Relaxed structures: amorphous Si56Al17Zn15Na12 oxide

A learned potential made each cell by melting and quenching, and DFT then relaxed it at 0 K.

A cell of the glass, with its volume free (Al7Na5O63Si22Zn6), relaxed in r2SCAN+rVV10:
103
Lattice="11.1235 0 0 0 11.1235 0 0 0 11.1235" pbc="T T T"
O 1.742 9.123 0.212
Al 5.007 0.852 0.395
O 6.153 2.256 0.671
Si 6.853 9.554 0.692
O 5.45 10.305 0.718
Si 10.223 6.426 0.783
O 6.545 5.281 0.868
Na 0.761 0.452 1.236
O 10.869 2.652 1.23
O 0.596 6.914 1.158
O 7.991 10.621 1.194
O 6.654 8.098 1.449
Si 1.773 8.059 1.466
O 3.907 1.471 1.606
Zn 5.438 3.73 1.6
O 3.19 7.37 1.692
O 9.06 6.314 1.846
Al 7.365 6.464 1.942
Zn 4.802 8.025 2.295
O 8.623 1.75 2.538
Si 8.636 0.148 2.584
O 4.314 4.672 2.628
O 10.132 10.679 2.636
Al 10.1 2.628 2.827
O 1.258 8.82 2.796
Si 3.7 1.164 3.147
O 2.257 0.453 3.436
O 10.317 4.261 3.385
O 4.794 0.054 3.629
O 6.868 6.224 3.555
Al 10.984 9.51 3.598
O 1.883 4.436 3.677
O 7.606 10.755 3.733
Si 3.473 4.143 3.857
O 9.843 8.253 3.921
O 10.884 1.777 4.14
O 3.751 2.525 4.08
O 4.441 8.523 4.087
Si 0.409 4.656 4.332
Na 2.478 7.277 4.274
O 0.286 6.223 4.715
Si 4.609 9.967 4.725
Si 7.379 5.691 4.976
O 0.622 10.188 5.023
Si 1.913 11.089 4.98
O 7.541 4.101 5.112
Si 10.12 7.2 5.07
Si 7.067 0.085 5.191
O 3.875 4.972 5.213
O 6.356 1.508 5.388
O 8.796 6.343 5.466
Si 0.282 2.119 5.598
O 3.283 10.413 5.595
O 0.394 3.758 5.746
O 5.969 10.051 5.654
O 1.715 1.358 5.839
O 6.204 6.147 6.072
O 8.367 0.035 6.159
Al 6.869 2.945 6.212
O 10.683 7.97 6.366
Si 4.919 5.187 6.461
Na 3.768 2.142 6.582
O 10.481 1.61 6.821
O 5.436 3.717 6.888
Si 8.991 1.082 7.225
Na 6.392 8.335 7.28
O 8.1 2.424 7.377
Na 9.836 4.257 7.551
O 4.09 5.985 7.575
Si 10.417 7.758 7.935
O 8.84 8.13 8.19
O 10.721 6.221 8.377
O 9.315 0.166 8.515
O 2.375 2.252 8.514
O 0.222 8.819 8.759
Zn 0.09 10.793 8.833
O 4.594 8.297 8.904
O 2.079 10.755 8.907
Si 4.03 6.785 9.009
O 2.483 7.042 9.412
Si 2.781 0.955 9.504
Zn 1.056 5.806 9.479
Zn 2.725 8.996 9.506
O 10.992 2.946 9.676
O 7.347 6.383 9.748
Si 1.528 2.944 9.795
O 6.538 3.808 9.786
Al 8.31 7.778 9.776
O 4.308 0.829 9.918
O 7.375 1.055 10.006
O 4.81 5.809 10.064
O 2.029 4.372 10.184
Al 8.642 10.965 10.165
O 7.595 9.346 10.325
Si 6.314 5.333 10.355
Si 7.232 2.547 10.565
O 1.884 1.614 10.738
Zn 11.031 9.023 10.745
O 10.299 10.782 10.723
O 9.694 7.593 10.857
O 8.677 3.107 10.984
Si 10.25 3.409 11.089
O 10.428 5.031 11.098

A cell of the glass, with its volume free (Al6Na4O61Si22Zn6), relaxed in r2SCAN+rVV10:
99
Lattice="11.2192 0 0 0 11.2192 0 0 0 11.2192" pbc="T T T"
O 2.773 6.093 0.03
O 5.019 9.587 0.15
O 4.259 3.918 0.262
Zn 5.917 4.738 0.258
O 0.636 7.686 0.434
O 11.016 0.019 0.781
O 7.655 4.31 0.841
Si 5.71 10.956 0.765
Si 0.322 1.538 0.941
Si 2.841 0.258 1.042
O 9.337 8.546 1.017
Zn 5.099 7.558 1.084
O 4.43 0.668 1.265
O 1.932 1.622 1.265
O 10.705 2.485 1.925
O 6.696 10.624 2.012
Na 9.2 10.722 2.004
O 6.717 7.989 2.073
Na 3.853 2.838 2.188
O 2.391 10.458 2.231
Al 8.685 7.624 2.415
Si 7.674 4.547 2.467
O 3.841 7.539 2.533
O 8.263 5.978 2.748
O 6.12 4.299 2.934
Si 6.797 9.304 3.002
O 8.565 3.366 3.128
Si 10.171 3.281 3.246
O 10.815 4.745 3.196
O 1.554 6.345 3.287
O 10.336 7.481 3.294
O 8.324 9.057 3.479
Si 3.123 6.627 3.609
Si 0.018 6.213 3.757
Si 2.251 10.837 3.791
O 3.907 5.224 3.868
O 1.199 0.807 4.033
O 10.037 10.967 4.119
O 5.882 9.61 4.247
O 3.662 0.202 4.303
Si 5.17 4.298 4.293
O 4.537 2.849 4.526
O 10.502 2.412 4.555
Zn 9.923 9.136 4.622
O 1.866 9.532 4.687
Si 10.957 0.864 4.776
O 2.992 7.183 5.19
Al 4.885 10.588 5.16
O 11.041 6.161 5.386
O 6.06 4.789 5.546
Zn 3.654 1.808 5.777
Si 2.56 8.605 5.819
O 8.384 6 5.945
O 6.095 7.328 5.979
O 4.111 9.229 6.149
Si 9.811 6.7 6.324
O 9.723 8.312 6.329
O 5.248 0.514 6.422
O 11.077 0.592 6.366
Si 6.833 5.918 6.416
O 2.414 1.083 6.925
Si 5.358 8.366 6.948
O 1.73 8.433 7.148
O 6.384 9.588 7.289
Si 0.925 1.142 7.492
Na 2.462 6.164 7.509
Na 8.814 9.99 7.724
O 10.181 6.097 7.779
Si 5.701 11.025 7.819
O 0.485 2.612 7.976
O 6.633 5.735 8.003
O 4.7 7.691 8.23
O 6.954 0.609 8.387
O 0.636 0.056 8.731
Zn 1.115 9.366 8.655
O 4.511 10.627 8.795
O 3.954 5.175 9.078
Al 5.339 6.27 9.069
Si 10.627 6.032 9.289
O 0.977 6.508 9.358
Al 0.507 3.227 9.562
O 9.038 0.187 9.805
Si 7.67 1.048 9.789
O 7.852 2.614 9.798
O 10.478 4.498 9.849
O 2.591 8.451 9.938
O 10.774 9.377 9.997
Al 3.765 9.785 10.105
Al 10.733 0.007 10.19
O 1.967 3.816 10.166
O 9.742 6.972 10.244
Si 3.259 4.685 10.473
O 11.161 1.947 10.612
Si 1.802 7.206 10.636
Zn 8.858 3.857 10.663
O 5.723 6.519 10.763
O 2.622 10.905 10.807
O 6.63 0.55 10.956
Si 10.395 8.22 11.104

A cell of the glass, with its volume free (Al7Na5O63Si22Zn6), relaxed in r2SCAN+rVV10:
103
Lattice="11.5684 0 0 0 11.5684 0 0 0 11.5684" pbc="T T T"
Na 9.804 3.387 0.215
O 0.667 7.976 0.277
Al 2.312 7.365 0.359
O 10.149 6.368 0.533
O 10.824 11.04 0.661
O 7.92 4.6 0.835
Al 8.447 6.285 0.819
Si 6.375 10.319 0.908
Na 5.116 7.169 1.061
O 2.73 4.26 1.33
Zn 0.18 9.66 1.346
Zn 8.266 0.998 1.375
O 6.687 0.098 1.685
O 3.017 6.811 1.881
O 6.149 9.059 1.965
O 7.924 7.069 2.285
O 9.107 2.28 2.531
Si 3.004 5.325 2.53
Si 7.047 8.175 3.019
O 0.947 9.321 2.957
Na 7.728 4.168 3.112
O 4.47 4.927 3.171
O 1.945 5.252 3.74
O 8.879 11.494 3.765
O 5.91 7.427 3.897
Si 9.033 1.553 3.952
O 7.933 9.099 3.998
Si 1.306 9.172 4.475
O 7.68 2.067 4.712
O 10.378 1.723 4.826
Si 4.663 4.753 4.783
Si 8.178 10.466 4.799
O 4.609 0.889 4.888
O 11.291 5.852 4.853
O 1.692 7.659 4.881
O 6.288 4.581 5.049
Si 1.342 6.081 4.994
O 2.416 10.257 5.037
Al 6.315 1.167 5.271
O 8.719 5.466 5.317
Zn 4.338 10.546 5.284
O 3.844 3.512 5.351
Si 5.379 7.406 5.436
O 4.29 6.194 5.472
O 0.089 9.651 5.527
O 6.828 11.074 5.457
O 0.804 3.002 5.927
Si 10.094 6.146 5.873
O 9.84 7.733 5.926
O 4.958 8.859 5.937
Si 7.292 5.323 6.122
O 9.141 10.2 6.082
Al 3.962 1.987 6.202
Si 11.12 2.042 6.2
O 1.816 5.556 6.43
O 6.636 6.82 6.383
Si 10.36 9.179 6.368
Zn 1.52 11.273 6.365
O 5.738 2.043 6.78
O 3.432 0.311 7.109
O 0.2 0.791 7.075
Al 1.666 3.984 7.064
O 10.034 2.586 7.301
O 7.578 4.47 7.441
O 10.411 5.635 7.374
Na 6.541 9.122 7.519
O 3.026 2.94 7.687
O 10.732 9.19 7.938
Al 8.714 3.369 8.179
Si 6.122 1.893 8.358
O 0.604 4.008 8.512
Si 3.958 0.019 8.646
O 5.6 0.34 8.694
O 7.66 2.045 8.706
Zn 11.49 2.069 8.791
Si 10.93 5.054 8.806
O 8.248 9.08 8.953
Si 3.529 2.685 9.246
O 5.158 2.894 9.206
Si 9.805 9.438 9.249
O 3.654 10.132 9.213
O 9.704 4.163 9.421
O 3.236 1.128 9.569
O 5.678 8.619 9.728
O 9.978 10.983 9.672
O 11.362 6.273 9.764
Na 7.73 11.564 9.892
Al 7.313 8.467 10.348
O 2.828 3.539 10.354
Si 4.447 9.372 10.449
O 11.555 1.407 10.473
O 10.182 8.472 10.478
O 2.206 5.956 10.949
Si 10.427 0.372 10.975
O 7.414 6.9 11.091
Si 11.012 7.203 11.051
O 9.069 1.226 11.276
Zn 6.47 4.924 11.331
O 4.697 5.192 11.343
O 3.48 8.441 11.288
Si 3.145 4.747 11.382
O 7.547 9.815 11.466
O 5.039 10.465 11.523

A cell of the glass, with its volume free (Al7Na5O63Si22Zn6), relaxed in r2SCAN+rVV10:
103
Lattice="11.3603 0 0 0 11.3603 0 0 0 11.3603" pbc="T T T"
O 5.605 6.448 0.13
O 5.967 9.358 0.135
Al 2.026 10.216 0.079
Si 0.077 1.131 0.253
O 9.898 0.772 0.59
Si 11.288 4.115 0.587
O 1.47 8.549 0.641
O 1.13 0.093 0.829
O 0.451 2.595 0.842
Al 8.093 3.69 0.777
O 9.731 4.272 0.783
O 4.681 4.226 1.18
O 7.83 10.786 1.303
O 7.81 2.11 1.375
Si 5.638 5.499 1.438
Na 2.734 3.09 1.483
O 8.125 7.986 1.485
Al 9.83 8.344 1.516
O 7.216 4.999 1.577
Al 6.938 9.305 1.572
Si 8.617 0.764 1.667
O 0.786 4.938 1.683
O 3.771 8.214 1.94
O 10.343 6.797 2.253
Al 2.124 8.268 2.338
O 10.426 9.661 2.447
Zn 8.224 6.366 2.601
O 5.39 6.357 2.808
Si 0.254 5.967 2.854
O 6.048 8.957 3.016
Si 4.855 7.896 3.087
O 1.677 9.759 3.109
O 9.034 0.732 3.225
O 1.47 6.93 3.159
Si 0.161 9.947 3.561
O 11.23 5.08 4.151
O 11.332 0.063 4.279
O 8.317 5.719 4.326
Si 10.022 1.031 4.434
O 10.457 2.574 4.359
O 4.071 7.927 4.537
O 11.288 8.904 4.832
O 8.543 8.375 4.916
Si 11.06 3.849 5.152
Si 8.412 6.776 5.488
O 1.168 3.374 5.698
Si 9.982 8.522 5.7
O 3.795 10.209 5.835
O 9.326 0.7 5.865
O 2.673 1.159 5.884
Si 4.017 8.596 6.001
O 9.91 6.994 6.268
Na 1.02 10.553 6.282
O 10.073 4.19 6.382
O 7.29 6.538 6.608
Si 3.737 0.208 6.706
Si 1.785 2.275 6.705
O 4.664 5.807 6.841
O 5.394 8.337 6.807
O 9.994 9.683 6.843
Na 4.852 3.535 6.895
O 5.13 0.947 6.996
O 2.767 8.115 6.998
Si 9.092 11.019 7.093
O 0.547 1.37 7.34
Si 5.851 6.822 7.286
O 7.576 10.721 7.401
Zn 2.955 6.163 7.674
O 2.756 2.837 7.834
O 7.915 3.927 7.913
Si 9.511 4.136 7.882
Al 6.351 0.357 8.118
O 1.265 5.238 8.084
O 2.978 11.157 8.129
O 9.804 0.264 8.447
Si 10.89 1.445 8.609
Zn 2.711 9.218 8.603
O 10.204 2.888 8.666
O 9.994 5.444 8.76
O 6.073 6.835 8.887
O 7.27 1.576 8.984
O 5.5 3.513 9.022
Si 7.066 3.176 9.133
Si 0.197 5.626 9.211
Zn 2.449 4.026 9.374
O 5.565 10.8 9.352
Zn 3.198 1.12 9.542
O 3.491 5.707 9.633
O 0.521 7.113 9.749
O 4.096 8.536 9.855
O 1.205 9.634 9.879
O 0.316 1.197 9.991
Al 4.746 6.849 10.042
Na 7.771 6.312 10.335
Na 8.164 11.045 10.311
O 7.63 3.842 10.482
O 0.472 4.582 10.465
Si 4.889 9.872 10.47
O 3.086 2.628 10.603
Zn 4.68 3.801 10.69
Si 0.433 8.406 10.678
O 3.605 10.773 11.018
O 10.303 8.597 11.198

A cell of the glass, with its volume free (Al7Na5O62Si22Zn5), relaxed in r2SCAN+rVV10:
101
Lattice="11.134 0 0 0 11.134 0 0 0 11.134" pbc="T T T"
O 0.922 3.093 0.185
O 8.62 3.232 0.212
Si 4.746 7.457 0.826
Si 4.698 0.594 0.874
O 5.041 2.188 0.953
O 9.571 7.906 1.286
O 1.597 9.568 1.318
O 5.937 10.858 1.336
O 9.694 1.091 1.364
Zn 0.246 4.498 1.381
Zn 1.996 2.186 1.628
Si 9.068 2.552 1.62
O 6.09 7.921 1.61
O 3.389 0.486 1.805
O 3.544 7.132 1.805
Zn 1.798 7.729 2.086
Si 4.769 2.965 2.347
O 5.647 4.359 2.258
O 10.083 3.564 2.396
O 0.95 5.923 2.392
O 7.773 2.227 2.557
O 3.213 3.313 2.561
Al 2.128 10.755 2.579
O 0.982 0.927 2.696
Al 10.442 0.397 2.775
Si 9.527 8.465 2.831
O 10.376 9.812 2.879
Si 6.723 7.837 3.061
Na 3.176 5.446 3.235
O 7.278 6.28 3.232
O 7.974 8.819 3.211
Si 6.373 4.986 3.547
O 5.441 2.184 3.652
O 10.012 7.26 3.787
Si 7.033 2.351 3.972
Al 0.365 6.402 4.013
O 2.388 10.03 4.072
O 5.609 8.026 4.246
O 9.989 1.12 4.293
O 1.657 7.595 4.271
O 7.284 3.94 4.392
Na 0.123 3.028 4.487
O 5.131 5.455 4.513
Si 1.688 9.032 5.094
O 7.585 1.452 5.202
O 0.252 5.235 5.297
Na 8.905 5.75 5.26
Si 5.428 6.822 5.344
O 0.111 9.353 5.447
Si 9.134 1.133 5.631
O 6.902 6.641 6.048
O 8.723 8.538 6.182
O 4.181 7.07 6.31
O 2.535 9.111 6.477
Si 10.041 9.473 6.531
O 9.294 10.942 6.536
O 9.792 2.301 6.566
Si 7.397 7.96 6.917
Al 0.389 5.431 7.065
Al 4.215 8.825 7.147
O 6.048 8.825 7.085
O 10.007 6.244 7.491
O 3.205 4.296 7.567
O 1.679 6.469 7.658
Al 3.481 6.13 7.788
O 0.073 3.961 7.946
O 10.687 9.261 7.969
Si 10.105 2.833 8.079
Zn 1.248 8.332 8.097
O 4.256 10.353 8.282
O 4.56 1.961 8.373
O 7.898 7.396 8.363
O 5.078 5.816 8.589
O 3.615 7.936 8.576
O 8.622 3.118 8.69
Si 3.452 3.164 8.684
Si 9.249 6.601 8.848
Si 4.999 0.531 9.015
O 2.132 2.298 9.077
Na 9.131 10.986 9.055
O 10.723 1.745 9.176
O 6.548 0.282 9.335
Na 6.1 7.757 9.505
Al 3.582 9.346 9.673
O 8.774 5.398 9.824
O 1.836 9.396 9.834
O 10.123 7.476 9.906
Si 8.105 3.937 9.998
O 6.518 4.087 10.043
Si 5.183 4.993 9.96
Si 0.934 1.998 10.095
O 3.923 3.961 10.057
O 4.165 0.247 10.462
O 8.134 9.151 10.458
O 1.234 0.598 10.897
Si 9.543 8.581 10.948
O 4.539 8.7 10.948
O 10.574 9.846 10.895
Si 1.009 10.133 11.008
Zn 6.936 10.426 11.013
O 5.2 6.124 11.132

A cell of the glass, with its volume free (Al6Na4O61Si22Zn6), relaxed in r2SCAN+rVV10:
99
Lattice="10.9455 0 0 0 10.9455 0 0 0 10.9455" pbc="T T T"
Na 0.273 1.692 0.138
Si 6.858 7.966 0.096
O 1.219 10.611 0.19
Si 2.832 5.163 0.58
Al 8.848 10.212 0.567
O 9.377 4.638 0.683
Na 10.49 6.856 0.842
O 3.865 9.161 0.825
Al 5.361 3.772 0.863
Si 4.477 10.696 0.933
O 1.264 4.947 1.009
O 3.625 3.885 1.22
O 3.545 6.486 1.192
O 1.549 8.093 1.177
O 3.498 0.924 1.335
O 10.175 9.223 1.281
Si 0.83 9.565 1.319
O 6.081 5.185 1.491
Si 3.136 7.963 1.634
O 6.661 7.721 1.676
O 5.806 10.618 1.853
O 5.547 2.59 2.139
Si 8.996 4.424 2.261
O 8.432 10.575 2.323
Al 3.466 2.327 2.395
Si 6.708 6.282 2.443
O 8.098 3.108 2.504
O 1.76 2.884 2.645
Si 1.098 4.328 2.557
O 8.261 5.795 2.716
O 10.463 4.285 2.94
O 1.013 9.92 2.973
Si 6.928 10.638 3
O 3.394 8.373 3.136
Si 6.715 2.628 3.294
O 1.849 5.568 3.346
Zn 9.949 9.811 3.413
O 6.919 1.085 3.812
O 6.033 6.734 3.866
O 3.901 1.753 3.975
O 6.82 9.381 4
O 10.677 6.926 4.096
Al 2.304 9.263 4.142
O 6.454 3.578 4.539
Si 1.264 6.461 4.557
Si 6.724 7.933 4.724
O 8.214 7.342 4.997
O 1.891 7.834 5.115
O 3.121 10.389 5.156
Si 3.611 0.984 5.332
Si 9.76 7.565 5.284
O 9.99 9.195 5.288
O 1.161 5.345 5.722
O 2.443 1.806 6.132
Zn 5.92 2.74 6.098
O 6.075 8.165 6.165
O 4.95 1.087 6.307
O 10.175 6.773 6.676
Na 3.686 8.259 6.727
Si 0.2 5.476 7.004
O 10.491 4.011 7.158
Na 6.017 5.896 7.225
Zn 10.016 9.908 7.244
O 3.828 6.137 7.546
Al 6.903 8.903 7.566
Si 2.326 2.13 7.699
O 6.239 3.704 7.693
O 8.154 10.171 7.721
O 9.165 1.743 7.771
O 2.642 3.695 7.943
O 0.767 9.691 7.91
O 0.789 1.818 8.129
Si 10.389 2.695 8.108
O 7.785 7.506 8.126
Zn 4.97 0.549 8.232
O 1.217 5.953 8.224
O 5.359 9.488 8.212
Si 2.813 5.266 8.346
O 3.117 1.057 8.626
Zn 0.998 7.975 8.726
Al 8.279 0.644 8.83
O 6.652 1.373 8.879
O 9.272 5.458 9.027
Si 6.443 2.998 9.112
Si 8.841 7.024 9.244
O 3.008 8.795 9.2
Zn 1.89 10.543 9.265
O 10.189 7.826 9.57
Si 4.547 9.09 9.623
O 10.355 3.245 9.665
O 7.77 3.477 9.929
O 2.973 5.276 9.956
Si 9.148 4.246 10.087
O 5.283 3.269 10.175
O 5.474 7.861 10.192
O 9.166 0.495 10.343
O 4.836 10.624 10.276
O 7.944 6.839 10.613
O 7.526 9.389 10.776
